Relaxed crystal structures

VTc2Si (Fm-3m), relaxed in r2SCAN:
{"group": "Fm-3m", "cell": {"a": 5.949}, "sites": [["V", "4a", 0, 0, 0], ["Tc", "8c", 0.25, 0.25, 0.25], ["Si", "4b", 0.5, 0.5, 0.5]]}

Tc5Si3 (I4/mcm), relaxed in r2SCAN:
{"group": "I4/mcm", "cell": {"a": 9.396, "c": 4.813}, "sites": [["Tc", "4b", 0, 0.5, 0.25], ["Tc", "16k", 0.0751, 0.2222, 0], ["Si", "4a", 0, 0, 0.25], ["Si", "8h", 0.1701, 0.6701, 0]]}

ZrVSi (I4/mmm), relaxed in r2SCAN:
{"group": "I4/mmm", "cell": {"a": 3.695, "c": 14.36}, "sites": [["V", "4c", 0, 0.5, 0], ["Zr", "4e", 0, 0, 0.3235], ["Si", "4e", 0, 0, 0.125]]}

Nb4VSi3 (I4/mcm), relaxed in r2SCAN:
{"group": "I4/mcm", "cell": {"a": 9.955, "c": 4.945}, "sites": [["V", "4b", 0, 0.5, 0.25], ["Nb", "16k", 0.0791, 0.2202, 0], ["Si", "4a", 0, 0, 0.25], ["Si", "8h", 0.1567, 0.6567, 0]]}

Nb4TcSi (P4/mcc), relaxed in r2SCAN:
{"group": "P4/mcc", "cell": {"a": 6.355, "c": 5.045}, "sites": [["Nb", "8m", 0.1636, 0.3485, 0], ["Tc", "2a", 0, 0, 0.25], ["Si", "2c", 0.5, 0.5, 0.25]]}

Nb4RhSi (P4/mcc), no spin, relaxed in r2SCAN:
{"group": "P4/mcc", "cell": {"a": 6.253, "c": 5.139}, "sites": [["Nb", "8m", 0.1596, 0.3446, 0], ["Rh", "2a", 0, 0, 0.25], ["Si", "2c", 0.5, 0.5, 0.25]]}

Nb4TcSi3 (I4/mcm), relaxed in r2SCAN:
{"group": "I4/mcm", "cell": {"a": 9.905, "c": 5.013}, "sites": [["Tc", "4b", 0, 0.5, 0.25], ["Nb", "16k", 0.0806, 0.2197, 0], ["Si", "4a", 0, 0, 0.25], ["Si", "8h", 0.1582, 0.6582, 0]]}

Tc5SiB2 (I4/mcm), relaxed in r2SCAN:
{"group": "I4/mcm", "cell": {"a": 6.031, "c": 10.387}, "sites": [["Tc", "4c", 0, 0, 0], ["Tc", "16l", 0.1518, 0.6518, 0.1378], ["Si", "4a", 0, 0, 0.25], ["B", "8h", 0.3612, 0.8612, 0]]}

Nb4TcSi3 (I4/mcm), relaxed in r2SCAN:
{"group": "I4/mcm", "cell": {"a": 6.401, "c": 12.09}, "sites": [["Tc", "4c", 0, 0, 0], ["Nb", "16l", 0.1662, 0.6662, 0.1517], ["Si", "4a", 0, 0, 0.25], ["Si", "8h", 0.3672, 0.8672, 0]]}

Nb5TcSi2 (I4/mcm), relaxed in r2SCAN:
{"group": "I4/mcm", "cell": {"a": 6.599, "c": 12.226}, "sites": [["Nb", "4c", 0, 0, 0], ["Nb", "16l", 0.1679, 0.6679, 0.1464], ["Tc", "4a", 0, 0, 0.25], ["Si", "8h", 0.3713, 0.8713, 0]]}

Nb5VSi2 (I4/mcm), no spin, relaxed in r2SCAN:
{"group": "I4/mcm", "cell": {"a": 6.639, "c": 12.019}, "sites": [["Nb", "4c", 0, 0, 0], ["Nb", "16l", 0.1688, 0.6688, 0.1479], ["V", "4a", 0, 0, 0.25], ["Si", "8h", 0.3721, 0.8721, 0]]}

Nb4Tc3Si (P4mm), relaxed in r2SCAN:
{"group": "P4mm", "cell": {"a": 3.174, "c": 12.608}, "sites": [["Si", "1a", 0, 0, 0], ["Tc", "1b", 0.5, 0.5, 0.1029], ["Nb", "1a", 0, 0, 0.2283], ["Tc", "1b", 0.5, 0.5, 0.3554], ["Nb", "1a", 0, 0, 0.4796], ["Tc", "1b", 0.5, 0.5, 0.6081], ["Nb", "1a", 0, 0, 0.7303], ["Nb", "1b", 0.5, 0.5, 0.8736]]}
